Relaxed structures: GaAs0.375Sb0.625/Al0.6875Ga0.3125As0.4375Sb0.5625 on InAs(001)

Each layer is strained to the substrate's lattice, and an alloy is one quasirandom cell.

Bulk Al0.6875Ga0.3125As0.4375Sb0.5625, strained in its (001) plane (11 Al, 7 As, 5 Ga and 9 Sb atoms), relaxed in r2SCAN+rVV10:
32
Lattice="8.6069 0 0 0 8.6069 0 0 0 11.5602" pbc="T T T"
Al 8.478 4.187 0.732
Al 8.495 0.108 0.759
Al 4.438 4.301 0.835
Al 4.425 0.002 0.864
Sb 2.123 0.032 2.212
As 6.495 0.028 2.242
Sb 2.12 4.267 2.208
As 6.496 4.269 2.234
Ga 6.551 6.448 3.543
Al 6.472 2.151 3.621
Al 2.02 6.465 3.693
Al 2.154 2.136 3.794
As 4.357 2.135 5.016
As 8.57 2.139 5.016
Sb 4.339 6.461 5.038
As 8.548 6.47 5.031
Ga 8.579 4.299 6.324
Ga 8.512 0.011 6.397
Ga 4.323 4.186 6.422
Al 4.427 0.124 6.488
Sb 2.124 0.029 7.893
As 6.496 0.051 7.875
Sb 2.115 4.271 7.892
Sb 6.486 4.275 7.897
Al 6.465 6.577 9.238
Al 6.57 2.051 9.361
Ga 2.146 6.458 9.387
Al 2.014 2.143 9.506
Sb 4.348 2.135 10.855
As 8.536 2.131 10.875
Sb 4.357 6.473 10.852
Sb 8.557 6.467 10.862

A superlattice of the two layers (18 Al, 23 As, 30 Ga and 25 Sb atoms), relaxed in r2SCAN:
96
Lattice="8.6069 0 0 0 8.6069 0 0 0 34.7432" pbc="T T T"
Ga 0.09 0.011 0.709
Ga 4.233 0.112 0.722
Ga 4.235 4.191 0.737
Ga 0.086 4.292 0.72
As 2.166 0.027 2.135
As 2.165 4.275 2.141
Sb 6.456 0.029 2.169
Sb 6.457 4.274 2.181
Ga 2.231 6.456 3.478
Ga 2.149 2.15 3.558
Ga 6.359 6.458 3.635
Ga 6.476 2.149 3.721
As 0.033 2.15 5.002
As 4.282 2.15 4.966
Sb 0.022 6.456 5.016
As 4.266 6.456 4.965
Ga 4.287 0.005 6.321
Ga 4.287 4.297 6.319
Ga 0.014 0.119 6.439
Ga 0.014 4.184 6.437
Sb 2.186 0.035 7.919
Sb 6.419 0.032 7.93
Sb 2.186 4.267 7.918
Sb 6.42 4.27 7.93
Ga 2.158 6.455 9.382
Ga 2.263 2.151 9.495
Ga 6.453 6.455 9.451
Ga 6.331 2.151 9.552
Sb 0.038 2.15 10.966
As 4.253 2.15 10.968
Sb 0.048 6.455 10.965
Sb 4.26 6.455 10.956
Ga 4.196 0.106 12.406
Ga 4.194 4.195 12.402
Ga 0.121 0.004 12.516
Ga 0.122 4.298 12.512
As 2.2 0.026 13.924
Sb 6.423 0.027 13.867
As 2.2 4.276 13.921
Sb 6.423 4.274 13.857
Ga 2.18 2.152 15.344
Ga 6.327 6.449 15.327
Ga 2.268 6.453 15.272
Ga 6.438 2.156 15.414
As 8.597 2.155 16.707
Sb 8.595 6.45 16.71
As 4.318 2.155 16.766
As 4.311 6.45 16.766
Al 4.398 0.006 18.095
Al 8.511 0.12 18.124
Al 8.522 4.18 18.14
Al 4.388 4.295 18.112
As 6.453 0.032 19.532
As 6.456 4.266 19.537
Sb 2.15 0.033 19.554
Sb 2.149 4.269 19.603
Al 6.445 2.149 20.949
Ga 6.522 6.451 20.872
Al 2.035 6.477 21.06
Al 2.167 2.126 21.162
As 4.36 2.13 22.404
As 8.556 2.135 22.362
Sb 4.34 6.466 22.425
As 8.536 6.474 22.373
Ga 8.57 4.298 23.691
Ga 8.505 0.012 23.769
Ga 4.325 4.185 23.812
Al 4.428 0.124 23.883
Sb 2.118 0.03 25.293
As 6.497 0.052 25.271
Sb 2.108 4.271 25.288
Sb 6.488 4.276 25.293
Al 6.465 6.581 26.644
Al 6.569 2.05 26.768
Ga 2.142 6.458 26.806
Al 2.01 2.144 26.922
Sb 4.356 2.131 28.284
As 8.526 2.127 28.299
Sb 4.367 6.477 28.281
Sb 8.544 6.47 28.285
Al 8.464 4.187 29.72
Al 8.489 0.107 29.763
Al 4.462 4.3 29.83
Al 4.438 0.003 29.877
Sb 2.121 0.035 31.214
Sb 2.121 4.267 31.157
As 6.506 0.031 31.289
As 6.505 4.269 31.276
Ga 6.577 6.45 32.626
Al 6.484 2.153 32.697
Al 2.016 6.441 32.662
Al 2.141 2.165 32.773
As 4.303 2.158 34.037
Sb 4.295 6.448 34.049
As 0.014 2.158 34.088
As 0.013 6.449 34.101
